Relaxed structures: Fm-3m Rb2S(111) on Pm-3m TlCl(110)

4 cells of Rb2S(111) on 5 of TlCl(110), with [10-1] along [1-10]; the film is strained by +0.4% and −1.6% in the plane and +0.6% along its normal. The learned potential PET-MAD placed the film on the substrate, for up to three pairs of terminations. DFT then relaxed up to 6 Å on each side of the interface, with the rest of the substrate held and the rest of the film rigid, and the same atoms of each slab alone.

The interface (35 Cl, 40 Rb, 20 S and 35 Tl atoms), relaxed in r2SCAN+rVV10:
130
Lattice="0 5.3686 0 -18.9809 0 0 0 0 53.76" pbc="T T F"
Tl -15.196 5.367 7.144
Tl -11.399 5.367 7.144
Tl -7.603 5.367 7.144
Tl -3.807 5.367 7.144
Tl -0.011 5.367 7.144
Cl -17.093 2.689 7.213
Cl -13.296 2.689 7.213
Cl -9.5 2.689 7.213
Cl -5.704 2.689 7.213
Cl -1.908 2.689 7.213
Cl -17.085 0 9.772
Cl -13.289 0 9.772
Cl -9.493 0 9.772
Cl -5.697 0 9.772
Cl -1.9 0 9.772
Tl -18.978 2.684 9.828
Tl -15.181 2.684 9.828
Tl -11.385 2.684 9.828
Tl -7.589 2.684 9.828
Tl -3.793 2.684 9.828
Tl -15.185 0 12.578
Tl -11.389 0 12.578
Tl -7.592 0 12.578
Tl -3.796 0 12.578
Tl 0 0 12.578
Cl -17.083 2.684 12.578
Cl -13.287 2.684 12.578
Cl -9.49 2.684 12.578
Cl -5.694 2.684 12.578
Cl -1.898 2.684 12.578
Cl -17.083 0 15.263
Cl -13.287 0 15.263
Cl -9.49 0 15.263
Cl -5.694 0 15.263
Cl -1.898 0 15.263
Tl -15.185 2.684 15.263
Tl -11.389 2.684 15.263
Tl -7.592 2.684 15.263
Tl -3.796 2.684 15.263
Tl 0 2.684 15.263
Tl -15.185 0 17.947
Tl -11.389 0 17.947
Tl -7.592 0 17.947
Tl -3.796 0 17.947
Tl 0 0 17.947
Cl -17.083 2.684 17.947
Cl -13.287 2.684 17.947
Cl -9.49 2.684 17.947
Cl -5.694 2.684 17.947
Cl -1.898 2.684 17.947
Tl -3.895 2.619 20.521
Tl -18.934 2.735 20.526
Tl -11.326 2.799 20.538
Cl -9.52 0.007 20.637
Cl -1.907 5.349 20.596
Cl -13.282 0.037 20.678
Cl -17.145 5.347 20.711
Cl -5.626 5.313 20.652
Tl -7.638 2.597 20.977
Tl -15.104 2.609 21.117
Tl -0.068 0.145 23.037
Tl -3.789 5.217 23.038
Tl -11.402 0.286 23.112
Cl -1.909 2.624 23.24
Cl -5.553 2.567 23.283
Cl -9.354 2.663 23.45
Cl -13.16 2.858 23.574
Cl -17.235 2.364 23.767
Tl -15.712 4.655 24.425
Tl -7.241 4.748 24.447
Rb -0.483 3.722 26.06
Rb -4.799 1.585 26.19
Rb -10.345 3.919 26.174
Rb -14.298 1.668 26.294
S -6.68 4.182 27.151
S -16.078 4.261 27.204
S -1.867 1.209 27.552
S -11.432 1.318 27.657
Rb -17.728 1.455 28.404
Rb -8.282 1.454 28.383
Rb -3.473 4.011 28.584
Rb -13.015 4.09 28.677
Rb -16.149 4.139 30.73
Rb -6.658 4.136 30.7
Rb -1.864 1.411 30.815
Rb -11.351 1.428 30.878
S -17.713 1.437 31.887
S -8.223 1.437 31.887
S -12.968 4.121 31.887
S -3.478 4.121 31.887
Rb -14.564 1.434 33.018
Rb -5.073 1.434 33.018
Rb -9.819 4.118 33.018
Rb -0.328 4.118 33.018
Rb -17.704 1.434 35.242
Rb -8.213 1.434 35.242
Rb -12.958 4.118 35.242
Rb -3.468 4.118 35.242
S -14.55 1.437 36.371
S -5.059 1.437 36.371
S -9.805 4.121 36.371
S -0.314 4.121 36.371
Rb -11.4 1.434 37.502
Rb -1.91 1.434 37.502
Rb -16.146 4.118 37.502
Rb -6.655 4.118 37.502
Rb -14.54 1.434 39.726
Rb -5.05 1.434 39.726
Rb -9.795 4.118 39.726
Rb -0.304 4.118 39.726
S -11.386 1.437 40.855
S -1.896 1.437 40.855
S -16.131 4.121 40.855
S -6.641 4.121 40.855
Rb -17.727 1.434 41.986
Rb -8.237 1.434 41.986
Rb -12.982 4.118 41.986
Rb -3.492 4.118 41.986
Rb -11.364 1.436 44.199
Rb -1.874 1.436 44.199
Rb -16.11 4.12 44.199
Rb -6.619 4.12 44.199
S -17.705 1.444 45.372
S -8.214 1.444 45.372
S -12.96 4.128 45.372
S -3.469 4.128 45.372
Rb -14.547 1.44 46.567
Rb -5.056 1.44 46.567
Rb -9.802 4.125 46.567
Rb -0.311 4.125 46.567

The strained slab of Fm-3m Rb2S(111) alone (40 Rb and 20 S atoms), relaxed in r2SCAN+rVV10:
60
Lattice="0 5.3686 0 -18.9809 0 0 0 0 33.6" pbc="T T F"
Rb -5.072 1.449 6.668
Rb -14.563 1.452 6.67
Rb -9.817 4.134 6.671
Rb -0.328 4.132 6.668
S -11.403 1.45 7.806
S -1.914 1.447 7.804
S -16.149 4.137 7.806
S -6.658 4.134 7.805
Rb -17.742 1.452 8.974
Rb -8.249 1.451 8.974
Rb -12.994 4.135 8.972
Rb -3.506 4.13 8.974
Rb -11.374 1.448 11.172
Rb -1.883 1.448 11.172
Rb -16.119 4.133 11.171
Rb -6.629 4.132 11.171
S -17.712 1.449 12.315
S -8.222 1.449 12.315
S -12.967 4.133 12.315
S -3.476 4.133 12.315
Rb -14.563 1.446 13.447
Rb -5.072 1.446 13.447
Rb -9.818 4.13 13.447
Rb -0.327 4.13 13.447
Rb -17.703 1.446 15.67
Rb -8.212 1.446 15.67
Rb -12.957 4.13 15.67
Rb -3.467 4.13 15.67
S -14.549 1.449 16.799
S -5.058 1.449 16.799
S -9.803 4.133 16.799
S -0.313 4.133 16.799
Rb -11.399 1.446 17.93
Rb -1.909 1.446 17.93
Rb -16.145 4.13 17.93
Rb -6.654 4.13 17.93
Rb -14.539 1.446 20.154
Rb -5.048 1.446 20.154
Rb -9.794 4.13 20.154
Rb -0.303 4.13 20.154
S -11.385 1.449 21.284
S -1.895 1.449 21.284
S -16.13 4.133 21.284
S -6.64 4.133 21.284
Rb -17.726 1.446 22.415
Rb -8.236 1.446 22.415
Rb -12.981 4.13 22.415
Rb -3.49 4.13 22.415
Rb -11.363 1.448 24.627
Rb -1.873 1.448 24.627
Rb -16.109 4.133 24.627
Rb -6.618 4.133 24.627
S -17.704 1.456 25.8
S -8.213 1.456 25.8
S -12.958 4.14 25.8
S -3.468 4.14 25.8
Rb -14.546 1.452 26.996
Rb -5.055 1.452 26.996
Rb -9.801 4.137 26.996
Rb -0.31 4.137 26.996
